Relaxed point defects in In4S3 (Pnnm)

Each is one defect in a periodic cell, named by the atoms that it adds and removes. Nearby atoms may have rearranged, and its site needn't be the most stable one. Unless it was free, the lattice is the bulk crystal's, which may come from another functional.

One interstitial S atom (In48S37, charge -4), loosely relaxed in r2SCAN:
85
Lattice="0 0 -11.7496 0 -12.2227 0 -15.2738 0 0" pbc="T T T"
S -13.825 -10.288 -11.743
In -12.384 -6.501 -11.717
In -11.027 -4.063 -11.736
S -6.682 -1.888 -11.659
In -4.275 -8.279 -11.327
In -6.551 -4.844 -10.605
S -6.883 -7.835 -9.973
In -4.793 -11.91 -9.859
In -1.135 -11.05 -9.889
In -7.194 -10.351 -9.896
S -3.825 -4.394 -9.869
In -12.118 -10.21 -9.826
S -1.056 -8.241 -9.827
S -11.173 -7.851 -9.809
S -9.385 -4.102 -9.782
S -14.057 -4.018 -9.838
In -3.13 -1.982 -9.839
In -14.155 -1.257 -9.772
In -10.555 -0.303 -9.788
In -8.21 -1.76 -9.674
In -4.15 -8.336 -8.448
S -3.368 -10.763 -7.869
S -13.778 -10.277 -7.873
S -8.744 -10.337 -7.883
In -14.797 -7.867 -7.876
In -12.368 -6.505 -7.862
In -2.811 -5.876 -7.909
In -0.393 -4.425 -7.908
S -1.404 -1.969 -7.903
In -8.629 -7.464 -7.845
In -10.99 -4.077 -7.804
S -11.752 -1.642 -7.802
S -6.653 -2.043 -7.75
In -6.478 -5.188 -6.978
S -5.793 -8.327 -6.428
In -7.063 -10.524 -6.02
S -3.814 -4.399 -5.983
In -4.701 -11.97 -5.912
In -12.147 -10.251 -5.897
S -1.111 -8.155 -5.941
S -11.33 -7.869 -5.885
S -14.082 -4.051 -5.944
In -3.046 -2.016 -5.923
In -14.194 -1.249 -5.942
In -1.268 -10.929 -5.798
S -9.362 -4.1 -5.85
In -10.517 -0.32 -5.837
In -8.144 -1.808 -5.744
S -6.537 -5.906 -4.322
In -4.74 -7.861 -4.083
In -2.769 -5.874 -4.062
S -3.692 -10.417 -3.994
S -13.852 -10.277 -3.976
S -8.476 -9.986 -4.019
In -14.835 -7.85 -3.976
In -0.358 -4.451 -3.985
S -1.335 -2.01 -3.986
In -12.416 -6.484 -3.938
In -11.023 -4.068 -3.909
S -11.856 -1.663 -3.935
In -8.902 -7.102 -3.836
S -6.631 -2.115 -3.76
In -1.305 -10.904 -2.151
In -4.731 -11.969 -2.092
S -3.679 -4.415 -2.054
In -7.053 -10.462 -2.017
In -12.242 -10.257 -1.995
S -1.095 -8.147 -1.994
S -11.448 -7.891 -1.95
In -6.447 -4.736 -2.009
S -14.127 -4.06 -1.992
In -3.02 -1.985 -2.038
In -14.227 -1.264 -1.978
In -10.62 -0.306 -1.98
S -9.417 -4.01 -1.949
In -8.217 -1.669 -1.889
S -5.828 -8.209 -1.719
In -8.529 -7.439 -0.432
S -8.745 -10.309 -0.15
S -3.452 -10.704 -0.094
In -2.797 -5.892 -0.058
In -14.806 -7.864 -0.033
In -0.403 -4.418 -0.007
S -1.405 -1.965 -0.038
S -11.802 -1.638 -0.007

One interstitial S atom (In48S37, charge +3, atomic moments summing to 0.7 μB), loosely relaxed in r2SCAN:
85
Lattice="0 0 -11.7496 0 -12.2227 0 -15.2738 0 0" pbc="T T T"
S -3.57 -10.553 -11.727
S -8.766 -10.214 -11.715
In -4.449 -8.167 -11.702
In -8.856 -7.401 -11.705
In -12.421 -6.388 -11.715
In -0.586 -4.25 -11.734
S -6.602 -1.962 -11.739
In -6.536 -4.83 -11.645
In -12.165 -10.09 -9.863
S -14.227 -3.984 -9.852
In -1.182 -10.837 -9.838
In -7.163 -10.464 -9.756
S -6.125 -8.079 -9.753
S -1.083 -8.032 -9.807
S -11.196 -7.744 -9.772
S -4.075 -4.35 -9.806
S -9.237 -4.033 -9.772
In -3.266 -1.943 -9.787
In -8.173 -1.692 -9.791
In -14.102 -1.195 -9.792
In -10.473 -0.087 -9.782
In -4.732 -11.796 -9.744
In -14.805 -7.736 -7.86
In -2.887 -5.791 -7.898
In -6.419 -4.729 -7.863
In -0.518 -4.307 -7.904
S -1.537 -1.932 -7.886
S -3.511 -10.515 -7.785
S -8.746 -10.266 -7.768
S -13.741 -10.135 -7.838
In -4.418 -8.137 -7.826
In -8.763 -7.36 -7.783
In -12.402 -6.336 -7.837
In -10.919 -3.964 -7.836
S -6.603 -1.905 -7.827
S -11.747 -1.534 -7.797
In -10.32 -12.217 -6.036
In -4.799 -12 -6.026
In -3.25 -2.07 -5.997
In -0.552 -10.95 -5.884
In -12.067 -10.047 -5.886
S -1.019 -8.267 -5.888
S -11.187 -7.691 -5.887
S -4.073 -4.444 -5.904
S -9.244 -4.064 -5.894
S -14.212 -3.925 -5.927
In -8.163 -1.746 -5.851
In -13.885 -1.298 -5.945
In -7.101 -10.449 -5.829
S -6.058 -8.101 -5.841
In -6.523 -4.825 -4.022
In -0.494 -4.36 -4.003
S -13.728 -10.162 -3.923
S -8.703 -10.198 -3.895
In -4.428 -8.137 -3.872
In -14.838 -7.774 -3.864
In -8.799 -7.37 -3.883
In -12.41 -6.406 -3.916
In -2.828 -5.858 -3.929
In -10.855 -4.088 -3.921
S -1.762 -2.073 -3.855
S -6.569 -2.005 -3.934
S -11.771 -1.653 -3.912
S -3.687 -10.72 -3.776
S -1.653 -10.632 -3.368
In -0.575 -0.399 -2.216
S -11.196 -7.742 -1.962
S -4.185 -4.61 -1.994
S -14.226 -4.16 -1.977
S -9.177 -4.106 -1.98
In -3.579 -2.202 -1.975
In -13.394 -1.783 -1.972
In -8.128 -1.77 -1.978
In -10.303 -0.045 -2.023
In -7.16 -10.41 -1.913
In -12.083 -10.105 -1.942
S -6.093 -8.062 -1.939
S -1.132 -7.71 -1.923
In -4.921 -12.014 -1.671
S -1.669 -1.86 -0.189
S -13.802 -10.205 -0.07
S -11.707 -1.651 -0.102
In -14.808 -7.793 -0.03
In -2.856 -5.86 -0.026
In -10.828 -4.089 -0.018

One interstitial S atom (In48S37, charge -1, atomic moments summing to 0.7 μB), loosely relaxed in r2SCAN:
85
Lattice="0 0 -11.7496 0 -12.2227 0 -15.2738 0 0" pbc="T T T"
S -3.708 -10.461 -11.731
S -13.751 -10.221 -11.649
In -14.107 -1.165 -11.187
In -1.327 -10.825 -9.95
In -11.882 -10.151 -9.895
S -11.112 -7.752 -9.88
S -4.101 -4.42 -9.872
S -9.059 -4.148 -9.863
S -14.207 -3.985 -9.921
In -3.275 -2.021 -9.882
In -8.016 -1.738 -9.867
In -10.39 -0.308 -9.875
In -4.828 -11.906 -9.825
In -7.182 -10.441 -9.848
S -1.06 -8.074 -9.845
S -6.173 -8.043 -9.843
In -14.218 -0.748 -8.029
S -3.607 -10.481 -7.915
S -13.553 -10.166 -7.93
S -8.727 -10.156 -7.885
In -4.467 -8.075 -7.915
In -14.742 -7.81 -7.921
In -8.758 -7.354 -7.898
In -12.344 -6.381 -7.92
In -2.834 -5.769 -7.924
In -6.452 -4.848 -7.911
In -0.452 -4.266 -7.923
In -10.727 -4.083 -7.913
S -6.462 -2.054 -7.911
S -1.659 -1.963 -7.91
S -11.519 -1.666 -7.925
In -1.222 -10.835 -5.954
S -1.06 -8.064 -5.992
S -11.129 -7.752 -5.95
S -4.087 -4.435 -5.955
S -9.059 -4.145 -5.967
In -8.019 -1.732 -5.956
In -10.401 -0.312 -5.973
In -4.763 -11.885 -5.938
In -7.143 -10.447 -5.944
In -11.902 -10.157 -5.944
S -6.105 -8.062 -5.939
S -14.217 -4.001 -5.913
In -3.272 -2.034 -5.927
In -14.122 -1.194 -4.816
S -13.775 -10.193 -4.207
S -11.475 -1.738 -4.073
S -3.551 -10.497 -4.04
S -8.704 -10.233 -3.971
In -4.428 -8.114 -3.999
In -14.784 -7.809 -4
In -2.875 -5.787 -3.991
In -6.515 -4.869 -3.993
In -0.458 -4.417 -3.951
In -10.733 -4.156 -4.012
S -6.466 -2.04 -3.997
S -1.595 -2.028 -4.007
In -8.937 -7.453 -3.853
In -12.382 -6.431 -3.912
In -12.54 -10.763 -2.069
S -6.106 -8.078 -2.06
S -14.17 -0.665 -2.077
In -10.406 -0.309 -2.071
In -4.676 -11.857 -2.027
In -7.099 -10.483 -2.041
S -1.006 -8.194 -2.036
S -11.355 -7.967 -2.043
S -4.09 -4.407 -2.04
S -14.163 -4.33 -2.024
S -9.072 -4.119 -2.041
In -3.215 -2.016 -2.035
In -8.027 -1.733 -2.044
In -1.105 -11.215 -1.845
In -8.914 -7.455 -0.242
In -12.377 -6.436 -0.176
S -8.699 -10.237 -0.101
In -4.521 -8.068 -0.055
In -14.773 -7.826 -0.08
In -2.894 -5.784 -0.082
In -6.499 -4.837 -0.094
In -0.465 -4.435 -0.104
In -10.736 -4.153 -0.07
S -6.466 -2.023 -0.086
S -1.594 -2.045 -0.058
S -11.472 -1.727 -0.026

In in place of one S atom (In49S35, charge +1), relaxed in r2SCAN:
84
Lattice="0 0 -11.7496 0 -12.2227 0 -15.2738 0 0" pbc="T T T"
S -8.743 -10.272 -11.737
S -13.713 -10.237 -11.739
In -8.81 -7.48 -11.731
S -11.724 -1.753 -11.748
In -3.058 -2.109 -10.178
In -4.827 -12.09 -9.829
In -7.152 -10.53 -9.785
S -6.183 -8.119 -9.766
S -1.083 -8.045 -9.789
S -11.206 -7.865 -9.774
S -4.138 -4.417 -9.786
S -9.147 -4.169 -9.794
S -14.275 -4.141 -9.838
In -8.124 -1.776 -9.793
In -10.496 -0.334 -9.818
In -1.538 -10.676 -9.729
In -12.096 -10.255 -9.74
In -13.899 -1.5 -9.543
S -1.568 -1.967 -7.971
S -3.603 -10.549 -7.89
In -4.464 -8.138 -7.851
In -2.92 -5.796 -7.855
In -6.462 -4.809 -7.865
S -13.792 -10.277 -7.825
S -8.721 -10.271 -7.82
In -14.774 -7.869 -7.803
In -8.767 -7.456 -7.833
In -12.366 -6.48 -7.82
In -0.553 -4.344 -7.841
In -10.782 -4.166 -7.821
S -6.541 -1.995 -7.84
S -11.652 -1.773 -7.82
In -4.806 -12.025 -5.869
In -1.199 -10.945 -5.863
In -7.135 -10.503 -5.882
In -12.147 -10.238 -5.866
S -6.116 -8.123 -5.884
S -1.085 -8.133 -5.862
S -11.209 -7.868 -5.873
S -4.084 -4.407 -5.885
S -9.099 -4.179 -5.884
S -14.271 -4.091 -5.878
In -3.139 -2.044 -5.901
In -8.135 -1.766 -5.89
In -14.11 -1.311 -5.87
In -10.484 -0.278 -5.885
In -6.461 -4.782 -3.955
S -3.635 -10.546 -3.877
S -13.782 -10.262 -3.897
S -8.718 -10.279 -3.935
In -4.494 -8.131 -3.9
In -14.766 -7.859 -3.928
In -8.758 -7.463 -3.919
In -12.358 -6.47 -3.921
In -2.926 -5.802 -3.911
In -0.565 -4.345 -3.918
In -10.745 -4.177 -3.921
S -6.55 -1.977 -3.928
S -11.587 -1.781 -3.924
S -1.614 -1.978 -3.795
In -13.937 -1.437 -2.307
In -1.512 -10.678 -2.073
In -7.177 -10.526 -1.952
In -12.081 -10.251 -1.981
S -6.203 -8.115 -1.979
S -1.088 -8.032 -1.951
S -11.189 -7.87 -1.967
S -4.153 -4.417 -1.973
In -8.12 -1.779 -1.957
In -4.834 -12.045 -1.898
S -9.116 -4.183 -1.942
S -14.293 -4.104 -1.934
In -10.495 -0.342 -1.93
In -3.118 -2.097 -1.632
S -3.655 -10.449 -0.004
In -4.568 -8.098 -0.002
In -14.771 -7.833 0
In -12.346 -6.474 -0.001
In -3.011 -5.769 -0.007
In -6.546 -4.869 -0.013
In -0.657 -4.205 -0.009
In -10.803 -4.126 -0.003
S -6.552 -2.058 0.001
In -0.174 -0.223 -0.002

In in place of one S atom (In49S35, charge +3), loosely relaxed in r2SCAN:
84
Lattice="0 0 -11.7496 0 -12.2227 0 -15.2738 0 0" pbc="T T T"
S -13.906 -10.375 -11.734
In -9.293 -8.611 -11.747
In -4.42 -8.12 -11.742
In -14.813 -7.94 -11.743
In -12.406 -6.575 -11.742
In -5.758 -4.271 -11.739
In -0.413 -4.345 -11.747
In -10.97 -4.181 -11.745
S -1.432 -1.949 -11.748
S -11.849 -1.832 -11.743
In -7.211 -10.431 -9.927
S -11.161 -8.044 -9.884
S -6.171 -8.024 -9.854
S -3.99 -4.346 -9.861
S -9.155 -4.218 -9.892
In -4.762 -11.877 -9.826
In -12.219 -10.387 -9.797
S -1.1 -8.12 -9.767
S -14.187 -4.15 -9.754
In -3.104 -1.934 -9.792
In -8.175 -1.779 -9.797
In -10.63 -0.472 -9.813
In -1.189 -10.932 -9.736
In -14.171 -1.363 -9.706
S -8.744 -10.254 -7.915
S -6.578 -1.98 -7.877
S -3.718 -10.498 -7.827
S -13.811 -10.316 -7.808
In -4.597 -8.117 -7.819
In -14.766 -7.915 -7.843
In -8.833 -7.473 -7.801
In -12.392 -6.463 -7.792
In -2.859 -5.913 -7.765
In -6.436 -4.789 -7.806
In -0.523 -4.397 -7.84
In -10.715 -4.217 -7.836
S -1.519 -2.003 -7.794
S -11.654 -1.845 -7.827
In -4.839 -11.949 -5.872
In -1.292 -10.894 -5.886
In -7.234 -10.537 -5.876
In -12.112 -10.293 -5.87
S -6.257 -8.099 -5.865
S -1.079 -8.041 -5.868
S -11.215 -7.909 -5.87
S -4.097 -4.433 -5.874
S -14.199 -4.269 -5.881
S -9.065 -4.191 -5.873
In -3.231 -2.035 -5.87
In -8.117 -1.749 -5.878
In -14.123 -1.42 -5.869
In -10.541 -0.397 -5.875
In -2.87 -5.9 -3.98
S -3.704 -10.502 -3.927
S -13.809 -10.319 -3.932
In -4.588 -8.12 -3.92
In -14.767 -7.925 -3.89
In -8.837 -7.482 -3.947
In -12.393 -6.472 -3.942
In -6.438 -4.801 -3.934
In -0.519 -4.406 -3.912
In -10.733 -4.215 -3.924
S -6.578 -1.984 -3.88
S -1.516 -2.009 -3.948
S -11.662 -1.836 -3.916
S -8.752 -10.26 -3.834
In -1.179 -10.941 -1.997
S -1.1 -8.131 -1.964
S -14.187 -4.16 -1.998
In -3.099 -1.941 -1.952
In -8.17 -1.781 -1.958
In -14.171 -1.372 -2.024
In -4.743 -11.876 -1.923
In -12.235 -10.397 -1.932
S -11.181 -8.059 -1.854
S -6.168 -8.033 -1.887
S -3.991 -4.343 -1.885
S -9.168 -4.214 -1.866
In -10.628 -0.472 -1.929
In -7.206 -10.448 -1.834
In -7.863 -6.134 -0.052
S -3.567 -10.493 0.001
In -2.678 -5.924 -0.007
S -6.523 -1.859 -0.001

In in place of one S atom (In49S35, charge +5), loosely relaxed in r2SCAN:
84
Lattice="0 0 -11.7496 0 -12.2227 0 -15.2738 0 0" pbc="T T T"
S -8.784 -10.293 -11.746
In -8.912 -7.462 -11.735
In -12.373 -6.449 -11.747
In -0.473 -4.394 -11.744
S -1.704 -2.095 -11.739
In -15.23 -0.058 -11.714
In -7.216 -10.491 -9.798
S -1.167 -8.077 -9.821
S -4.145 -4.404 -9.764
S -14.169 -4.159 -9.798
S -9.121 -4.213 -9.75
In -8.216 -1.834 -9.761
In -13.625 -1.627 -9.843
In -12.101 -10.159 -9.721
S -6.289 -8.112 -9.653
S -11.216 -7.799 -9.743
In -3.221 -2.073 -9.702
In -10.42 -0.175 -9.749
In -1.281 -10.659 -9.615
In -5.105 -0.049 -9.431
S -3.503 -10.544 -8.009
S -14.011 -10.27 -7.963
In -4.396 -8.125 -7.88
S -1.431 -1.905 -7.891
S -11.778 -1.71 -7.924
S -8.746 -10.325 -7.779
In -14.872 -7.767 -7.82
In -12.431 -6.429 -7.801
In -2.908 -5.755 -7.827
In -0.507 -4.335 -7.819
In -10.851 -4.117 -7.821
S -6.571 -1.909 -7.833
In -8.872 -7.487 -7.693
In -6.522 -4.82 -7.718
In -4.646 -11.909 -5.879
In -1.141 -10.912 -5.854
In -7.062 -10.473 -5.887
In -12.451 -10.263 -5.878
S -6.015 -8.129 -5.892
S -1.153 -8.097 -5.866
S -11.414 -7.934 -5.872
S -4.009 -4.332 -5.878
S -14.209 -4.085 -5.876
S -9.209 -4.001 -5.865
In -3.02 -1.978 -5.874
In -8.192 -1.637 -5.874
In -14.133 -1.303 -5.881
In -10.542 -0.111 -5.893
S -8.73 -10.324 -3.979
In -8.84 -7.482 -4.042
In -6.483 -4.802 -4.04
In -4.428 -8.116 -3.888
In -14.868 -7.776 -3.913
In -12.425 -6.443 -3.935
In -2.903 -5.766 -3.929
In -0.511 -4.332 -3.933
In -10.865 -4.116 -3.916
S -6.551 -1.882 -3.924
S -1.426 -1.898 -3.858
S -3.569 -10.536 -3.781
S -13.986 -10.275 -3.794
S -11.806 -1.71 -3.81
In -5.105 -0.042 -2.303
In -1.313 -10.699 -2.144
S -6.305 -8.103 -2.098
In -12.083 -10.157 -2.038
S -11.196 -7.802 -1.999
S -4.135 -4.39 -1.987
S -9.117 -4.212 -1.997
In -3.205 -2.056 -2.036
In -8.209 -1.831 -1.996
In -10.423 -0.185 -2.03
In -7.217 -10.488 -1.948
S -1.179 -8.084 -1.931
S -14.184 -4.145 -1.95
In -13.653 -1.617 -1.884
S -13.639 -10.103 -0.01
In -14.832 -7.779 -0.012
In -5.183 -7.32 -0.003
In -2.887 -5.751 -0.008
In -6.402 -4.62 -0.021
In -10.73 -4.184 0
S -6.633 -2.048 -0.002
S -11.576 -1.763 -0.004

In in place of one S atom (In49S35, charge -1), loosely relaxed in r2SCAN:
84
Lattice="0 0 -11.7496 0 -12.2227 0 -15.2738 0 0" pbc="T T T"
S -3.526 -10.532 -11.741
S -13.847 -10.331 -11.746
In -4.319 -8.154 -11.736
In -14.766 -7.89 -11.74
In -6.048 -4.525 -11.747
In -0.404 -4.362 -11.744
In -10.879 -4.168 -11.744
S -6.562 -1.961 -11.748
S -11.786 -1.8 -11.746
In -7.406 -10.486 -9.97
S -4.015 -4.322 -9.86
In -1.264 -10.916 -9.77
In -12.175 -10.32 -9.802
S -6.056 -8.127 -9.834
S -1.073 -8.112 -9.784
S -11.259 -7.923 -9.75
S -9.164 -4.199 -9.823
S -14.152 -4.135 -9.762
In -3.111 -1.859 -9.809
In -8.176 -1.772 -9.783
In -14.194 -1.315 -9.758
In -10.613 -0.421 -9.78
In -4.886 -11.828 -9.738
In -8.854 -7.616 -7.865
S -3.524 -10.448 -7.823
S -13.809 -10.264 -7.804
In -4.458 -8.086 -7.84
In -14.796 -7.861 -7.808
In -12.387 -6.479 -7.825
In -2.903 -5.758 -7.829
In -6.506 -4.836 -7.838
In -0.479 -4.385 -7.837
In -10.784 -4.179 -7.82
S -6.592 -2.032 -7.849
S -1.453 -1.982 -7.815
S -11.655 -1.79 -7.799
S -8.74 -10.35 -7.703
In -4.683 -11.842 -5.875
In -1.143 -10.893 -5.857
In -7.094 -10.497 -5.862
In -12.142 -10.261 -5.855
S -6.108 -8.068 -5.881
S -1.127 -8.076 -5.865
S -11.219 -7.883 -5.867
S -4.068 -4.336 -5.878
S -9.094 -4.208 -5.869
S -14.183 -4.13 -5.886
In -3.131 -1.958 -5.873
In -8.134 -1.785 -5.864
In -14.097 -1.315 -5.879
In -10.465 -0.284 -5.88
S -8.698 -10.326 -3.983
In -4.397 -8.081 -3.968
In -2.874 -5.746 -3.957
S -3.513 -10.446 -3.94
S -13.817 -10.26 -3.909
In -14.808 -7.854 -3.922
In -8.872 -7.6 -3.857
In -12.417 -6.452 -3.949
In -6.511 -4.841 -3.915
In -0.463 -4.361 -3.92
In -10.785 -4.184 -3.924
S -6.586 -2.026 -3.886
S -1.447 -1.963 -3.932
S -11.667 -1.804 -3.946
In -4.869 -11.823 -1.997
In -1.22 -10.91 -1.963
S -11.285 -7.878 -2.038
S -14.154 -4.125 -1.983
In -8.177 -1.759 -1.958
In -14.185 -1.308 -2.001
In -10.632 -0.435 -1.981
In -12.141 -10.292 -1.916
S -5.984 -8.067 -1.949
S -1.081 -8.106 -1.944
S -4.001 -4.345 -1.901
S -9.168 -4.196 -1.922
In -3.124 -1.877 -1.943
In -7.33 -10.382 -1.755
In -7.919 -6.896 -0.068
In -9.553 -9.703 0
In -12.316 -6.565 -0.002
In -2.76 -5.821 -0.006
S -1.373 -1.96 -0.004

In in place of one S atom (In49S35, charge -3), relaxed in r2SCAN:
84
Lattice="0 0 -11.7496 0 -12.2227 0 -15.2738 0 0" pbc="T T T"
S -3.643 -10.525 -11.745
S -13.773 -10.262 -11.723
In -4.427 -8.097 -11.741
In -14.784 -7.846 -11.737
In -12.407 -6.433 -11.744
In -2.72 -5.757 -11.737
S -11.733 -1.751 -11.738
In -0.91 -0.98 -11.734
In -2.978 -2.083 -10.02
In -4.8 -12.077 -9.755
In -7.173 -10.526 -9.825
In -12.091 -10.226 -9.799
S -6.221 -8.073 -9.813
S -1.071 -8.081 -9.781
S -11.205 -7.835 -9.792
S -4.16 -4.402 -9.79
S -9.111 -4.139 -9.825
In -8.094 -1.715 -9.835
In -10.5 -0.315 -9.817
S -14.148 -4.309 -9.721
In -1.348 -10.891 -9.582
In -14.031 -1.527 -9.584
In -6.506 -4.801 -7.878
S -3.734 -10.425 -7.811
S -8.774 -10.254 -7.826
S -13.705 -10.248 -7.815
In -4.616 -8.057 -7.823
In -14.749 -7.88 -7.836
In -8.818 -7.468 -7.833
In -12.387 -6.409 -7.838
In -2.989 -5.767 -7.85
In -0.549 -4.421 -7.843
In -10.72 -4.148 -7.835
S -6.583 -2.02 -7.839
S -1.547 -2.034 -7.779
S -11.541 -1.754 -7.834
In -14.32 -1.324 -5.997
In -4.801 -11.897 -5.863
In -1.293 -10.865 -5.939
In -7.217 -10.514 -5.857
In -12.062 -10.208 -5.854
S -6.267 -8.069 -5.852
S -1.059 -8.1 -5.884
S -11.182 -7.833 -5.865
S -4.142 -4.368 -5.86
S -14.209 -4.18 -5.917
S -9.077 -4.178 -5.871
In -3.206 -1.995 -5.872
In -8.14 -1.749 -5.876
In -10.51 -0.309 -5.873
S -3.645 -10.438 -3.968
In -0.505 -4.384 -3.951
S -1.45 -1.982 -4.04
S -13.77 -10.281 -3.931
S -8.782 -10.227 -3.901
In -4.549 -8.074 -3.931
In -14.767 -7.892 -3.917
In -8.816 -7.453 -3.857
In -12.417 -6.403 -3.898
In -2.932 -5.77 -3.913
In -10.76 -4.14 -3.931
S -6.578 -2.011 -3.919
S -11.643 -1.763 -3.938
In -6.44 -4.789 -3.845
In -1.32 -10.881 -2.133
S -14.126 -4.3 -2.051
In -13.98 -1.516 -2.077
In -4.766 -12.098 -1.998
S -6.161 -8.111 -1.953
S -11.256 -7.85 -1.965
S -4.072 -4.393 -1.977
In -10.54 -0.322 -1.969
In -7.155 -10.549 -1.932
In -12.148 -10.243 -1.941
S -1.066 -8.072 -1.946
S -9.14 -4.109 -1.948
In -8.113 -1.696 -1.945
In -2.879 -2.068 -1.773
S -8.809 -10.172 -0.013
In -8.77 -7.42 -0.008
In -6.344 -4.856 -0.047
In -10.803 -4.127 -0.008
In -0.509 -3.872 -0.005
S -6.508 -2.016 -0.023

In in place of one S atom (In49S35, charge +2, atomic moments summing to 0.6 μB), relaxed in r2SCAN:
84
Lattice="0 0 -11.7496 0 -12.2227 0 -15.2738 0 0" pbc="T T T"
S -13.674 -10.211 -11.743
In -8.797 -7.484 -11.743
In -12.327 -6.487 -11.748
In -0.107 -0.101 -11.732
In -3.02 -2.081 -10.127
S -14.268 -4.176 -9.857
In -4.867 -12.116 -9.807
In -1.639 -10.638 -9.826
In -7.167 -10.522 -9.779
S -1.104 -8.063 -9.81
S -11.181 -7.864 -9.764
S -4.126 -4.378 -9.773
S -9.134 -4.179 -9.768
In -8.129 -1.788 -9.787
In -10.468 -0.307 -9.798
In -12.078 -10.24 -9.733
S -6.199 -8.12 -9.748
In -13.796 -1.602 -9.731
S -1.483 -1.946 -7.971
S -3.56 -10.553 -7.926
S -13.838 -10.315 -7.87
In -4.437 -8.135 -7.865
In -2.915 -5.778 -7.856
S -11.738 -1.767 -7.88
S -8.715 -10.289 -7.798
In -14.796 -7.897 -7.817
In -8.788 -7.464 -7.779
In -12.393 -6.494 -7.826
In -6.452 -4.796 -7.835
In -0.53 -4.358 -7.832
In -10.836 -4.16 -7.837
S -6.556 -1.969 -7.821
In -4.781 -12.055 -5.865
In -1.195 -10.949 -5.868
In -7.096 -10.503 -5.883
In -12.236 -10.252 -5.874
S -6.062 -8.143 -5.884
S -1.096 -8.145 -5.866
S -11.271 -7.89 -5.872
S -4.026 -4.374 -5.881
S -9.176 -4.154 -5.882
S -14.242 -4.114 -5.877
In -3.042 -2.02 -5.887
In -8.184 -1.768 -5.89
In -14.156 -1.314 -5.88
In -10.527 -0.254 -5.881
S -8.717 -10.313 -3.961
In -8.78 -7.478 -3.96
In -6.451 -4.768 -3.975
S -6.563 -1.957 -3.953
S -13.831 -10.301 -3.874
In -4.454 -8.131 -3.894
In -14.794 -7.885 -3.919
In -12.387 -6.485 -3.915
In -2.923 -5.776 -3.902
In -0.537 -4.357 -3.92
In -10.813 -4.165 -3.912
S -11.692 -1.766 -3.88
S -3.576 -10.55 -3.841
S -1.508 -1.949 -3.782
In -13.835 -1.555 -2.086
In -7.178 -10.524 -1.973
In -12.076 -10.241 -2.005
S -6.212 -8.118 -2.006
S -11.176 -7.87 -1.982
S -4.138 -4.368 -1.98
S -9.112 -4.185 -1.98
In -8.12 -1.788 -1.968
In -10.464 -0.31 -1.966
In -4.854 -12.074 -1.925
In -1.617 -10.646 -1.941
S -1.109 -8.053 -1.932
S -14.283 -4.153 -1.904
In -3.053 -2.069 -1.655
S -3.704 -10.428 -0.003
S -8.731 -10.284 0
In -4.62 -8.064 -0.007
In -14.769 -7.818 -0.001
In -3.043 -5.753 -0.003
In -6.542 -4.842 -0.018
In -10.747 -4.166 -0.006
In -0.702 -4.174 -0.004
S -6.56 -2.045 0.001
S -11.672 -1.779 -0.001

In in place of one S atom (In49S35, charge +4, atomic moments summing to 0.6 μB), loosely relaxed in r2SCAN:
84
Lattice="0 0 -11.7496 0 -12.2227 0 -15.2738 0 0" pbc="T T T"
S -8.793 -10.282 -11.748
S -13.582 -10.092 -11.743
In -14.822 -7.802 -11.734
In -8.896 -7.442 -11.745
In -12.379 -6.445 -11.74
In -0.467 -4.412 -11.748
In -10.751 -4.166 -11.748
In -7.23 -10.503 -9.801
S -1.145 -8.115 -9.799
S -4.147 -4.421 -9.766
S -9.128 -4.212 -9.756
S -14.188 -4.145 -9.795
In -8.215 -1.833 -9.771
In -13.713 -1.564 -9.838
In -10.445 -0.209 -9.767
In -12.037 -10.141 -9.72
S -6.316 -8.112 -9.668
S -11.177 -7.772 -9.741
In -3.238 -2.078 -9.722
In -1.218 -10.748 -9.405
In -5.111 -0.043 -9.43
S -3.64 -10.543 -7.946
S -13.879 -10.234 -7.91
In -4.465 -8.123 -7.859
S -1.476 -1.928 -7.882
S -11.767 -1.699 -7.907
S -8.758 -10.311 -7.785
In -14.842 -7.775 -7.83
In -12.424 -6.403 -7.805
In -2.91 -5.79 -7.83
In -0.526 -4.337 -7.823
In -10.844 -4.096 -7.819
S -6.565 -1.923 -7.85
In -8.86 -7.466 -7.715
In -6.516 -4.828 -7.74
In -4.694 -11.903 -5.874
In -1.111 -10.906 -5.868
In -7.106 -10.485 -5.87
In -12.318 -10.209 -5.863
S -6.082 -8.117 -5.874
S -1.117 -8.092 -5.864
S -11.34 -7.867 -5.872
S -4.037 -4.36 -5.88
S -14.223 -4.091 -5.88
S -9.183 -4.016 -5.872
In -3.092 -1.989 -5.883
In -8.172 -1.646 -5.878
In -14.095 -1.305 -5.876
In -10.518 -0.129 -5.903
S -8.764 -10.299 -3.961
In -8.823 -7.454 -4.016
In -6.473 -4.825 -4.022
In -4.457 -8.127 -3.9
In -14.837 -7.771 -3.905
In -12.413 -6.413 -3.931
In -2.901 -5.794 -3.939
In -0.527 -4.331 -3.934
In -10.839 -4.103 -3.92
S -6.561 -1.918 -3.914
S -1.478 -1.922 -3.885
S -3.622 -10.544 -3.812
S -13.894 -10.243 -3.821
S -11.767 -1.708 -3.837
In -1.219 -10.719 -2.324
In -5.113 -0.044 -2.332
S -6.3 -8.123 -2.082
In -7.235 -10.508 -1.95
In -12.038 -10.144 -2.019
S -11.183 -7.776 -1.994
S -4.141 -4.418 -1.993
S -9.119 -4.214 -1.984
S -14.197 -4.145 -1.96
In -3.235 -2.07 -2.04
In -8.212 -1.832 -1.986
In -10.444 -0.212 -2.013
S -1.141 -8.089 -1.928
In -13.718 -1.569 -1.919
In -0.08 -12.181 -0.001
In -5.169 -7.336 0.001
In -2.873 -5.772 -0.007
In -6.401 -4.637 -0.026
S -6.625 -2.066 -0.003
S -1.729 -2.13 -0.009
S -11.6 -1.754 -0.004
